Relaxed structures: Zn0.4375Cd0.5625Se/Hg0.3125Cd0.6875S0.875Se0.125 on Zn0.5Cd0.5Se(001)

Each layer is strained to the substrate's lattice, and an alloy is one quasirandom cell.

Bulk Hg0.3125Cd0.6875S0.875Se0.125, strained in its (001) plane (11 Cd, 5 Hg, 14 S and 2 Se atoms), relaxed in r2SCAN+rVV10:
32
Lattice="8.317 0 0 0 8.317 0 0 0 11.8982" pbc="T T T"
Cd 4.162 0.002 0.713
Hg 8.309 0.001 0.728
Cd 4.158 4.155 0.735
Cd 8.315 4.161 0.756
S 2.097 0.016 2.192
S 6.214 0.026 2.208
S 2.086 4.144 2.183
S 6.229 4.126 2.2
Hg 2.131 6.232 3.644
Hg 2.08 2.088 3.705
Cd 6.237 2.078 3.714
Hg 6.184 6.233 3.658
S 4.166 2.106 5.191
S 8.309 2.097 5.192
Se 0.007 6.223 5.215
S 4.149 6.212 5.209
Hg 4.111 0.005 6.654
Cd 0.069 0.07 6.696
Cd 4.153 4.152 6.704
Cd 0.001 4.092 6.761
S 2.083 0.009 8.225
Se 6.248 0.007 8.221
S 6.22 4.15 8.194
S 2.093 4.15 8.2
Cd 2.089 2.087 9.684
Cd 6.228 2.145 9.742
Cd 2.082 6.23 9.67
Cd 6.234 6.17 9.727
S 0.014 2.109 11.157
S 4.143 2.087 11.17
S 0.013 6.212 11.158
S 4.144 6.228 11.167

A superlattice of the two layers (29 Cd, 9 Hg, 21 S, 27 Se and 10 Zn atoms), relaxed in r2SCAN:
96
Lattice="8.317 0 0 0 8.317 0 0 0 35.6598" pbc="T T T"
Cd 4.132 0.022 0.655
Zn 0.023 0.096 0.711
Zn 0.023 4.057 0.733
Cd 4.126 4.129 0.715
Se 6.333 0.014 2.087
Se 6.345 4.143 2.137
Se 1.983 0.11 2.178
Se 1.963 4.038 2.232
Zn 2.019 2.048 3.673
Cd 6.273 2.056 3.732
Cd 2.022 6.254 3.673
Cd 6.305 6.26 3.692
Se 4.017 2.073 5.088
Se 0.124 1.956 5.228
Se 4.157 6.232 5.207
Se 0.009 6.351 5.363
Cd 0.034 4.111 6.727
Zn 0.035 0.036 6.76
Cd 4.102 0.035 6.765
Cd 4.092 4.112 6.759
Se 6.35 0.121 8.165
Se 1.945 -0.001 8.299
Se 6.241 4.044 8.274
Se 2.043 4.161 8.407
Zn 2.01 2.052 9.679
Zn 6.311 2.053 9.671
Zn 2.003 6.266 9.688
Cd 6.314 6.272 9.68
Se 4.158 2.038 10.88
Se 4.041 6.265 11.012
Se 0.003 2.071 11.129
Se 0.121 6.246 11.257
Zn 0.034 4.121 12.54
Cd 4.097 4.105 12.495
Zn 0.036 0.04 12.556
Cd 4.1 0.044 12.576
Se 6.343 0.003 13.936
Se 6.325 4.159 13.9
Se 1.954 0.122 14.091
Se 1.969 4.036 14.056
Cd 6.274 2.091 15.524
Cd 2.043 6.228 15.531
Cd 6.276 6.23 15.519
Zn 2.033 2.087 15.553
Se 4.053 2.08 16.943
Se 0.097 2.116 17.046
Se 4.166 6.24 17.08
Se 8.309 6.222 17.166
Cd 4.14 0.05 18.625
Cd 4.155 4.111 18.621
Hg 8.313 0.049 18.709
Cd 8.316 4.131 18.743
S 6.189 0.054 20.136
S 2.113 4.131 20.124
S 6.201 4.097 20.129
S 2.112 0.035 20.151
Hg 2.141 6.232 21.564
Hg 6.176 6.236 21.554
Hg 2.092 2.095 21.673
Cd 6.233 2.077 21.679
S 8.312 2.101 23.138
Se 0.001 6.222 23.119
S 4.158 6.21 23.131
S 4.17 2.108 23.153
Cd 0.074 0.055 24.62
Cd 4.158 4.166 24.642
Hg 4.121 8.307 24.582
Cd 0.004 4.11 24.694
S 2.09 0.007 26.148
Se 6.254 0.004 26.147
S 2.099 4.154 26.129
S 6.224 4.153 26.124
Cd 2.108 2.085 27.609
Cd 2.102 6.234 27.595
Cd 6.222 2.143 27.664
Cd 6.227 6.173 27.654
S 0.02 2.112 29.058
S 4.152 2.09 29.115
S 0.021 6.209 29.055
S 4.15 6.227 29.111
Cd 0.01 4.165 30.549
Hg 8.308 8.315 30.503
Cd 4.177 0.001 30.56
Cd 4.165 4.157 30.589
S 2.076 0.013 31.992
S 6.253 0.011 32.028
S 2.068 4.146 32.008
S 6.266 4.143 32.018
Hg 2.012 2.074 33.508
Cd 6.305 2.083 33.501
Hg 2.071 6.244 33.456
Hg 6.272 6.231 33.51
S 4.175 2.092 34.87
S 4.149 6.219 34.939
S 8.309 2.081 35.091
Se 0.039 6.231 35.157
